Relaxed structures from a DFT study of S at the asymmetric 61.9° grain boundary (1 -5 5)/(-7 -1 1) (Σ17) in fluorite CoSi2

They can include metastable forms and reference structures, such as a clean host or a free molecule. Learned potentials proposed many of the starting structures, and made any amorphous part.

A form of the boundary (Co78S8Si156), relaxed in r2SCAN:
242
Lattice="7.5173 0 -0.0036 1.8793 13.4211 -0.0058 -0.6797 6.6643 30.7828" pbc="T T T"
Si 3.768 1.325 0.187
Si 7.523 1.338 0.197
Co 1.889 2.646 0.344
Co 5.64 2.644 0.386
Si 3.762 3.966 0.576
Si 7.522 3.96 0.582
Si 3.755 6.582 0.938
Si 7.525 6.572 0.937
Co 1.871 7.905 1.122
Co 5.639 7.886 1.117
Si 3.755 9.201 1.266
Si 7.506 9.208 1.322
Si 3.766 11.847 1.655
Si 7.512 11.822 1.701
Co 1.877 13.144 1.831
Co 5.647 13.155 1.856
Si 1.883 1.048 2.018
Si 5.642 1.048 2.04
Si 1.898 3.695 2.387
Si 5.653 3.697 2.408
Co 3.766 5.018 2.644
Co 7.539 5.013 2.652
Si 1.892 6.337 2.813
Si 5.65 6.312 2.797
Si 1.887 8.94 3.162
Si 5.616 8.907 3.153
Co 3.764 10.256 3.321
Co 7.485 10.222 3.454
Si 1.851 11.565 3.502
Si 5.623 11.615 3.561
Si 1.902 14.219 3.846
Si 5.661 14.221 3.887
Co 1.905 2.137 4.055
Co 5.676 2.123 4.083
Si 3.789 3.419 4.264
Si 7.552 3.422 4.274
Si 7.568 5.926 4.736
Si 3.77 5.95 4.723
Si 7.482 8.527 4.825
Co 5.658 7.26 4.949
Co 1.887 7.363 4.909
Si 3.793 8.603 4.853
Si 3.708 11.511 5.214
Si 7.456 11.434 5.382
Co 1.831 12.675 5.497
Co 5.563 12.745 5.593
Si 3.664 14.014 5.71
Si 7.516 13.979 5.749
Si 1.957 3.086 6.048
Si 5.75 3.118 6.037
Co 3.838 4.289 6.501
Si 5.689 5.612 6.463
Si 1.942 5.652 6.499
Co 7.638 4.307 6.605
S 4.086 9.82 6.723
Si 5.581 8.162 7.02
S 1.678 7.79 7.108
S 7.718 10.574 7.54
Si 1.672 12.38 7.718
S 5.335 12.72 7.849
Si 7.067 14.354 8.109
Si 3.202 14.51 8.097
Si 3.377 2.835 8.277
Co 3.427 8.52 8.333
Si 7.133 2.777 8.359
Co 7.348 8.514 8.351
Si 5.171 4.722 8.642
Si 1.232 4.693 8.739
Co 7.224 12.224 8.992
Co 3.491 12.42 9.068
Si 3.419 6.631 9.375
Si 7.148 6.555 9.378
Si 5.345 8.355 9.611
Co 5.22 2.631 9.661
Co 1.565 2.673 9.735
Si 1.617 8.357 9.786
Si 3.436 10.216 9.97
Co 3.367 4.419 10.113
Si 7.201 10.136 10.066
Si 5.347 11.945 10.403
Si 1.588 12.026 10.355
Co 1.539 6.142 10.521
Co 5.269 6.132 10.493
Si 3.399 13.937 10.73
Si 7.182 13.852 10.684
Si 5.292 15.637 11.092
Si 9.025 15.735 11.055
Co 1.562 9.941 11.343
Co 5.322 9.868 11.298
Si 1.437 4.086 11.549
Si 5.351 4.076 11.514
Si 7.153 5.945 11.891
Si 3.408 6.02 11.934
Co 1.523 13.647 11.982
Co 5.293 13.58 11.985
Si 5.291 7.777 12.223
Si 1.529 7.802 12.255
Si 3.441 9.661 12.611
Si 7.189 9.657 12.635
Co 3.403 3.866 12.698
Co 7.147 3.835 12.821
Si 1.538 11.541 12.975
Si 5.3 11.485 12.968
Si 3.404 13.339 13.315
Si 7.171 13.332 13.32
Co 7.163 7.527 13.52
Co 3.411 7.557 13.538
Si 1.531 15.159 13.719
Si 5.291 15.169 13.68
Si 1.543 3.593 14.09
Si 5.256 3.592 14.093
Co 3.416 11.241 14.273
Co 7.175 11.241 14.282
Si 3.413 5.429 14.457
Si 7.164 5.426 14.488
Si 1.528 7.266 14.834
Si 5.288 7.267 14.836
Co 3.433 14.913 15.006
Co 7.149 14.909 15.01
Si 3.409 9.132 15.216
Si 7.166 9.115 15.21
Si 5.293 10.942 15.569
Si 1.536 10.959 15.575
Co 1.553 5.165 15.775
Co 5.269 5.161 15.779
Si 3.414 12.808 15.949
Si 7.174 12.808 15.951
Si 1.538 14.648 16.297
Si 5.289 14.645 16.328
Co 1.527 8.833 16.503
Co 5.286 8.833 16.512
Si 3.447 16.482 16.692
Si 7.16 16.481 16.695
Si 3.411 4.905 17.105
Si 7.171 4.915 17.066
Co 5.291 12.517 17.247
Co 1.539 12.547 17.265
Si 1.531 6.742 17.465
Si 5.298 6.735 17.47
Si 7.165 8.533 17.81
Si 3.402 8.59 17.816
Co 1.555 16.239 17.964
Co 5.299 16.208 18.087
Si 1.513 10.417 18.15
Si 5.261 10.413 18.174
Si 7.173 12.272 18.53
Si 3.411 12.297 18.562
Co 7.18 6.427 18.803
Co 3.41 6.494 18.8
Si 1.549 14.129 18.894
Si 5.294 14.055 18.851
Si 7.265 15.988 19.236
Si 3.351 15.998 19.271
Co 7.14 10.133 19.442
Co 3.38 10.206 19.487
Si -0.322 4.339 19.73
Si 3.41 4.437 19.693
Si 5.304 6.138 20.055
Si 1.52 6.222 20.1
Co 3.433 13.942 20.291
Co 7.163 13.933 20.264
Si 7.114 8.048 20.43
Si 3.355 8.129 20.382
Si 1.501 9.938 20.719
Co 5.335 15.655 20.671
Si 5.267 9.858 20.815
Si 7.085 11.717 20.999
Co 7.137 17.401 21.049
Co 3.482 17.443 21.124
Si 3.357 11.719 21.174
Si 5.283 13.443 21.41
Si 1.554 13.519 21.407
Co 5.211 7.655 21.717
Co 1.479 7.85 21.793
Si 7.47 15.381 22.046
Si 3.531 15.352 22.143
Co 1.355 11.56 22.434
Si 1.569 17.297 22.426
Co 5.275 11.554 22.452
Si 5.325 17.24 22.508
Si 5.5 5.564 22.688
Si 1.635 5.72 22.676
S 3.367 7.354 22.936
Si 7.03 7.694 23.067
S 0.984 9.5 23.245
S 7.024 12.284 23.677
Si 3.121 11.912 23.765
S 4.616 10.255 24.062
Co 1.064 15.767 24.18
Si 6.76 14.422 24.286
Si 3.013 14.462 24.322
Co 4.864 15.785 24.284
Si 2.952 16.956 24.748
Si 6.745 16.989 24.737
Si 1.186 6.096 25.036
Si 5.039 6.06 25.075
Co 3.14 7.33 25.192
Co 6.871 7.399 25.288
Si 1.246 8.64 25.403
Si 4.994 8.563 25.571
Co 3.044 12.814 25.836
Si 4.909 11.472 25.932
Co 6.815 12.711 25.876
Si 1.221 11.547 25.96
Si 1.134 14.148 26.049
Si 4.932 14.124 26.062
Si 1.15 16.652 26.511
Si 4.913 16.655 26.521
Co 6.797 17.937 26.73
Co 3.026 17.951 26.702
Si 3.041 5.853 26.898
Si 6.8 5.855 26.939
Si 3.079 8.459 27.224
Si 6.852 8.509 27.283
Co 1.217 9.852 27.331
Co 4.938 9.818 27.464
Si 6.815 11.134 27.623
Si 3.086 11.168 27.632
Si 6.81 13.737 27.972
Si 3.052 13.762 27.988
Co 1.164 15.062 28.133
Co 4.936 15.056 28.141
Si 3.049 16.377 28.377
Si 6.804 16.379 28.398
Si 3.06 19.026 28.745
Si 6.819 19.026 28.767
Co 3.055 6.919 28.929
Co 6.826 6.93 28.954
Si 4.936 8.227 29.13
Si 1.191 8.252 29.083
Si 1.196 10.866 29.463
Si 4.947 10.873 29.518
Co 3.064 12.188 29.668
Co 6.831 12.169 29.663
Si 1.177 13.502 29.848
Si 4.947 13.492 29.847
Si 1.18 16.114 30.203
Si 4.94 16.108 30.209
Co 3.062 17.43 30.399
Co 6.813 17.428 30.441
Si 1.179 18.736 30.587
Si 4.934 18.749 30.598

A form of the boundary (Co78S8Si156), relaxed in r2SCAN:
242
Lattice="7.5173 0 -0.0011 1.8793 13.4211 -0.009 -6.9758 6.5805 30.7829" pbc="T T T"
Si 3.762 1.321 0.184
Si 7.516 1.333 0.196
Co 1.883 2.641 0.337
Co 5.634 2.643 0.384
Si 3.751 3.96 0.574
Si 7.516 3.959 0.581
Si 3.756 6.581 0.941
Si 7.53 6.571 0.937
Co 1.88 7.905 1.12
Co 5.648 7.887 1.111
Si 3.767 9.198 1.267
Si 7.519 9.208 1.324
Si 7.516 11.821 1.708
Si 3.767 11.851 1.654
Co 1.867 13.147 1.835
Co 5.64 13.16 1.861
Si 1.873 1.052 2.022
Si 5.631 1.051 2.042
Si 1.875 3.681 2.386
Si 5.631 3.696 2.408
Co 3.745 5.007 2.64
Co 7.528 5.009 2.653
Si 1.878 6.338 2.814
Si 5.633 6.3 2.775
Si 1.916 8.941 3.161
Si 5.652 8.895 3.153
Co 3.8 10.258 3.318
Co 7.524 10.215 3.461
Si 1.894 11.562 3.5
Si 5.681 11.611 3.555
Si 1.858 14.217 3.855
Si 5.625 14.22 3.902
Co 1.833 2.127 4.069
Co 5.616 2.135 4.089
Si -0.039 3.428 4.277
Si 3.717 3.413 4.27
Si 0.006 5.921 4.744
Si 3.734 5.93 4.717
Si -0.03 8.517 4.848
Si 3.834 8.598 4.834
Co 5.661 7.217 4.901
Co 1.913 7.374 4.907
Si 3.835 11.495 5.22
Si 7.59 11.43 5.387
Co 1.991 12.668 5.489
Co 5.728 12.718 5.601
Si 3.796 14.005 5.742
Si 7.637 13.984 5.728
Si 1.735 3.098 6.039
Si 5.541 3.137 6.047
Co 3.599 4.274 6.513
Si 1.811 5.653 6.481
Si 5.478 5.663 6.539
Co -0.12 4.339 6.642
S 4.366 9.755 6.682
Si 5.947 8.135 7.014
S 1.997 7.773 7.105
S 0.604 10.602 7.531
Si 2.177 12.347 7.727
S 5.746 12.642 7.848
Si 0.555 14.402 8.098
Si 4.203 14.356 8.12
Si 4.078 2.783 8.275
Co 3.857 8.437 8.311
Co 0.259 8.501 8.341
Si 0.325 2.747 8.367
Si 2.305 4.627 8.647
Si -1.318 4.684 8.728
Co 0.16 12.28 8.983
Co 3.958 12.278 9.109
Si 4.12 6.518 9.285
Si 0.301 6.521 9.375
Si 5.859 8.316 9.62
Co -1.623 2.618 9.705
Co 2.231 2.598 9.696
Si 2.124 8.295 9.77
Si 3.971 10.128 9.973
Si 0.21 10.129 10.051
Co 4.105 4.351 10.166
Si 5.862 11.924 10.42
Si 2.078 11.973 10.357
Co -1.579 6.108 10.522
Co 2.215 6.072 10.458
Si 0.236 13.839 10.685
Si 3.996 13.856 10.731
Si 5.927 15.59 11.104
Si 2.168 15.687 11.052
Co 5.865 9.834 11.299
Co 2.09 9.879 11.328
Si -1.501 4.039 11.543
Si 2.104 4.03 11.522
Si 0.31 5.897 11.882
Si 4.052 5.98 11.919
Co 5.886 13.545 12.018
Co 2.114 13.596 11.982
Si -1.598 7.74 12.226
Si 2.157 7.741 12.234
Si 0.228 9.605 12.634
Si 3.992 9.621 12.605
Co 4.054 3.823 12.715
Co 0.302 3.787 12.819
Si -1.629 11.44 12.976
Si 2.127 11.485 12.969
Si 0.255 13.283 13.326
Si 3.995 13.291 13.322
Co 0.283 7.476 13.514
Co 4.034 7.514 13.531
Si 2.141 15.111 13.72
Si 5.902 15.132 13.697
Si -1.61 3.545 14.094
Si 2.191 3.546 14.095
Co 0.254 11.189 14.283
Co 4.006 11.195 14.277
Si 0.276 5.38 14.486
Si 4.04 5.388 14.456
Si -1.599 7.223 14.829
Si 2.157 7.222 14.835
Co 0.244 14.862 15.015
Co 4.036 14.865 15.012
Si 0.282 9.065 15.207
Si 4.041 9.084 15.215
Si -1.625 10.897 15.573
Si 2.135 10.917 15.58
Co -1.62 5.117 15.775
Co 2.173 5.12 15.772
Si 0.259 12.759 15.952
Si 4.016 12.758 15.958
Si -1.623 14.594 16.331
Si 2.14 14.602 16.302
Co -1.59 8.787 16.51
Co 2.162 8.792 16.505
Si 0.226 16.435 16.693
Si 4.027 16.437 16.693
Si -3.485 4.85 17.09
Si 0.276 4.87 17.067
Co -1.618 12.467 17.256
Co 2.133 12.505 17.273
Si -1.579 6.691 17.465
Si 2.161 6.698 17.461
Si 0.29 8.496 17.819
Si 4.045 8.541 17.811
Co 2.115 16.194 17.968
Co -1.638 16.158 18.073
Si -1.576 10.361 18.182
Si 2.189 10.376 18.153
Si 0.26 12.241 18.553
Si 4.015 12.242 18.561
Co -3.469 6.437 18.769
Co 0.303 6.385 18.806
Si -1.635 14.002 18.868
Si 2.106 14.085 18.905
Si 3.917 15.942 19.245
Si 0.312 15.952 19.265
Co -3.449 10.148 19.488
Co 0.326 10.103 19.46
Si 0.248 4.294 19.735
Si -3.511 4.392 19.683
Si -1.579 6.126 20.056
Si 2.18 6.142 20.102
Co 0.201 13.909 20.329
Co 3.996 13.874 20.265
Si 0.338 8.009 20.431
Si -3.445 8.057 20.367
Co -1.688 15.63 20.621
Si 2.206 9.853 20.736
Si -1.555 9.854 20.815
Si 0.292 11.686 21.017
Co 0.186 17.384 21.091
Co 4.039 17.364 21.082
Si -3.442 11.666 21.167
Si 2.115 13.461 21.412
Si -1.704 13.464 21.502
Co -1.541 7.703 21.678
Co 2.256 7.702 21.804
Si 3.734 15.298 22.06
Si 0.112 15.355 22.14
Co 2.158 11.48 22.446
Si 2.091 17.234 22.42
Co -1.44 11.544 22.476
Si -1.662 17.199 22.512
Si -1.787 5.626 22.668
Si 1.861 5.579 22.69
S -3.329 7.339 22.939
Si 0.239 7.635 23.06
S 1.813 9.379 23.257
S 0.419 12.208 23.682
Si -3.531 11.847 23.773
S -1.95 10.227 24.105
Co 2.536 15.643 24.145
Si -3.062 14.319 24.248
Si 0.605 14.328 24.306
Co -1.183 15.707 24.274
Si -3.125 16.844 24.741
Si 0.681 16.884 24.748
Si -1.379 5.977 25.045
Si -5.221 5.997 25.059
Co -3.311 7.263 25.187
Co 0.425 7.313 25.299
Si -5.174 8.551 25.4
Si -1.419 8.486 25.567
Si 2.447 11.465 25.939
Co 0.503 12.607 25.88
Co -3.245 12.764 25.887
Si -1.418 11.384 25.953
Si 2.41 14.06 26.043
Si -1.317 14.051 26.07
Si -1.301 16.568 26.517
Si 2.455 16.554 26.51
Co -3.199 17.847 26.698
Co 0.584 17.855 26.718
Si -3.209 5.762 26.885
Si 0.558 5.765 26.932
Si -3.265 8.37 27.232
Si 0.522 8.42 27.287
Co -5.108 9.766 27.326
Co -1.384 9.723 27.469
Si 0.5 11.041 27.626
Si -3.235 11.086 27.634
Si 0.538 13.643 27.974
Si -3.217 13.681 28.012
Co -5.111 14.972 28.134
Co -1.329 14.975 28.147
Si -3.215 16.285 28.38
Si 0.542 16.3 28.402
Si -3.215 18.93 28.745
Si 0.544 18.929 28.766
Co -3.224 6.821 28.926
Co 0.549 6.835 28.952
Si -1.351 8.13 29.133
Si -5.1 8.161 29.079
Si -5.103 10.774 29.464
Si -1.351 10.784 29.52
Co -3.232 12.095 29.677
Co 0.537 12.076 29.667
Si -1.339 13.401 29.846
Si -5.114 13.411 29.85
Si -5.1 16.022 30.206
Si -1.334 16.021 30.213
Co -3.218 17.339 30.403
Co 0.533 17.341 30.45
Si -5.099 18.648 30.591
Si -1.346 18.66 30.603

A form of the boundary (Co78S8Si156), relaxed in r2SCAN:
242
Lattice="7.5173 0 -0.0024 1.8793 13.4211 0.0064 -0.7432 6.7722 30.8208" pbc="T T T"
Si 3.763 1.32 0.202
Si 7.523 1.317 0.194
Co 1.883 2.637 0.396
Co 5.641 2.638 0.368
Si 3.763 3.956 0.606
Si 7.519 3.952 0.597
Si 3.766 6.572 0.954
Si 7.524 6.578 0.954
Co 1.886 7.891 1.088
Co 5.635 7.894 1.091
Si 7.517 9.197 1.241
Si 3.755 9.206 1.274
Si 7.524 11.848 1.645
Si 3.761 11.839 1.677
Co 5.644 13.142 1.856
Co 1.884 13.156 1.863
Si 5.641 1.053 2.043
Si 1.883 1.043 2.057
Si 1.894 3.677 2.436
Si 5.653 3.684 2.419
Co 3.769 5.011 2.679
Co 7.53 5.007 2.662
Si 1.89 6.327 2.795
Si 5.65 6.325 2.799
Si 1.873 8.94 3.087
Si 5.637 8.936 3.095
Co 7.514 10.234 3.311
Co 3.749 10.249 3.391
Si 1.86 11.594 3.53
Si 5.638 11.576 3.532
Si 1.887 14.185 3.922
Si 5.658 14.179 3.896
Co 1.919 2.091 4.124
Co 5.658 2.123 4.101
Si 3.785 3.421 4.302
Si 7.552 3.413 4.296
Si 3.783 5.953 4.749
Si 7.542 5.965 4.716
Si 3.765 8.551 4.724
Si 7.52 8.599 4.754
Co 1.89 7.381 4.872
Co 5.652 7.378 4.897
Si 7.488 11.306 5.292
Si 3.677 11.384 5.362
Co 1.786 12.619 5.606
Co 5.59 12.613 5.594
Si 7.448 13.967 5.715
Si 3.713 13.939 5.755
Si 1.981 3.141 6.058
Si 5.708 3.114 6.068
Co 7.617 4.368 6.527
Si 5.711 5.689 6.52
Si 1.917 5.764 6.504
Co 3.857 4.378 6.625
S 5.412 7.85 7.077
S 1.636 8.044 7.054
Si 6.483 10.81 7.43
S 4.077 10.581 7.56
S 1.584 12.711 7.844
Si 5.315 13.068 7.78
Si 3.184 14.43 8.129
Si 7.099 14.594 8.142
Si 7.125 2.958 8.314
Co 3.488 8.514 8.335
Co 7.18 8.583 8.254
Si 3.346 2.819 8.395
Si 1.382 4.76 8.681
Si 4.955 4.761 8.752
Co 3.478 12.266 8.992
Co 7.185 12.402 9.009
Si 3.336 6.581 9.415
Si 7.102 6.685 9.381
Co 1.436 2.675 9.693
Co 5.288 2.741 9.742
Si 1.52 8.424 9.669
Si 5.307 8.41 9.725
Si 7.171 10.245 9.939
Si 3.391 10.185 10.059
Co 7.093 4.449 10.186
Si 1.533 12.046 10.411
Si 5.319 12.09 10.377
Co 1.435 6.208 10.5
Co 5.251 6.205 10.527
Si 3.398 13.902 10.713
Si 7.163 13.963 10.727
Si 9.019 15.696 11.137
Si 5.241 15.791 11.08
Co 1.509 9.958 11.303
Co 5.295 9.985 11.295
Si 1.553 4.143 11.536
Si 5.16 4.155 11.574
Si 3.346 6.014 11.903
Si 7.115 6.088 11.958
Co 1.522 13.647 12.022
Co 5.273 13.702 11.993
Si 1.484 7.861 12.241
Si 5.25 7.872 12.251
Si 3.399 9.727 12.63
Si 7.149 9.729 12.626
Co 7.123 3.935 12.74
Co 3.35 3.908 12.832
Si 1.511 11.551 12.987
Si 5.276 11.585 12.964
Si 3.402 13.399 13.339
Si 7.143 13.4 13.332
Co 3.366 7.603 13.52
Co 7.125 7.629 13.556
Si 1.509 15.234 13.711
Si 5.268 15.224 13.726
Si 1.465 3.658 14.117
Si 5.259 3.655 14.112
Co 3.399 11.301 14.284
Co 7.143 11.304 14.289
Si 3.373 5.501 14.5
Si 7.133 5.503 14.481
Si 1.493 7.342 14.852
Si 5.241 7.342 14.854
Co 3.376 14.975 15.03
Co 7.161 14.973 15.027
Si 3.378 9.181 15.221
Si 7.133 9.197 15.238
Si 1.511 11.012 15.579
Si 5.265 11.028 15.596
Co 1.482 5.237 15.79
Co 5.267 5.234 15.787
Si 3.402 12.867 15.963
Si 7.151 12.868 15.965
Si 1.51 14.706 16.336
Si 5.27 14.708 16.317
Co 1.501 8.906 16.528
Co 5.245 8.909 16.534
Si 3.385 16.555 16.705
Si 7.179 16.552 16.7
Si 3.376 4.986 17.091
Si 7.135 4.975 17.106
Co 1.518 12.58 17.261
Co 5.278 12.606 17.297
Si 1.5 6.809 17.485
Si 5.241 6.81 17.478
Si 7.132 8.659 17.83
Si 3.367 8.625 17.853
Co 5.293 16.302 17.985
Co 1.521 16.274 18.077
Si 1.495 10.48 18.191
Si 5.244 10.483 18.187
Si 3.393 12.337 18.566
Si 7.16 12.349 18.576
Co 3.37 6.508 18.824
Co 7.121 6.562 18.795
Si 1.529 14.121 18.859
Si 5.298 14.196 18.914
Si 3.483 16.054 19.243
Si 7.09 16.066 19.281
Co 3.349 10.225 19.522
Co 7.134 10.251 19.514
Si 3.402 4.418 19.737
Si -0.376 4.514 19.68
Si 1.481 6.246 20.09
Si 5.246 6.308 20.105
Co 3.392 14.004 20.29
Co 7.208 14.001 20.317
Si 3.324 8.119 20.44
Si 7.11 8.163 20.406
Co 1.55 15.761 20.631
Si 5.252 10.025 20.758
Si 1.472 9.964 20.878
Si 3.336 11.799 21.092
Si 7.124 11.785 21.148
Co 3.356 17.468 21.075
Co 7.208 17.534 21.124
Si 1.542 13.525 21.436
Si 5.307 13.628 21.402
Co 1.459 7.807 21.808
Co 5.166 7.943 21.826
Si 3.689 15.449 22.065
Si 7.261 15.45 22.136
Si 5.298 17.39 22.422
Co 5.155 11.696 22.482
Si 1.518 17.251 22.503
Co 1.464 11.626 22.563
Si 1.544 5.616 22.675
Si 5.459 5.78 22.688
Si 3.328 7.141 23.037
S 7.059 7.498 22.973
S 4.566 9.629 23.257
Si 2.161 9.399 23.387
S 3.231 12.36 23.741
S 7.008 12.165 23.763
Co 4.787 15.832 24.192
Si 6.727 14.445 24.313
Si 2.933 14.52 24.297
Co 1.026 15.841 24.29
Si 2.936 17.095 24.749
Si 6.662 17.068 24.759
Si 1.196 6.243 25.103
Si 4.931 6.271 25.062
Co 3.053 7.596 25.223
Co 6.858 7.59 25.211
Si 4.966 8.826 25.455
Si 1.156 8.904 25.525
Co 2.992 12.831 25.92
Co 6.754 12.828 25.945
Si 1.123 11.611 26.063
Si 4.879 11.659 26.093
Si 1.101 14.244 26.101
Si 4.861 14.257 26.069
Si 1.092 16.797 26.521
Si 4.859 16.789 26.515
Co 2.985 18.086 26.716
Co 6.725 18.119 26.693
Si 2.986 6.031 26.921
Si 6.756 6.024 26.895
Si 3.005 8.633 27.285
Si 6.784 8.615 27.287
Co 4.894 9.96 27.426
Co 1.129 9.975 27.506
Si 3.007 11.273 27.722
Si 6.771 11.269 27.73
Si 2.993 13.884 28.018
Si 6.754 13.883 28.022
Co 4.874 15.198 28.138
Co 1.113 15.202 28.155
Si 2.99 16.526 28.398
Si 6.75 16.532 28.381
Si 3.003 19.156 28.774
Si 6.76 19.167 28.76
Co 2.999 7.067 28.961
Co 6.76 7.053 28.954
Si 4.883 8.37 29.141
Si 1.12 8.361 29.172
Si 4.889 11.003 29.543
Si 1.127 11.012 29.576
Co 3.008 12.315 29.726
Co 6.757 12.319 29.73
Si 1.12 13.631 29.863
Si 4.877 13.637 29.863
Si 1.125 16.258 30.22
Si 4.881 16.253 30.211
Co 3.002 17.571 30.449
Co 6.76 17.572 30.421
Si 1.121 18.892 30.623
Si 4.881 18.889 30.615
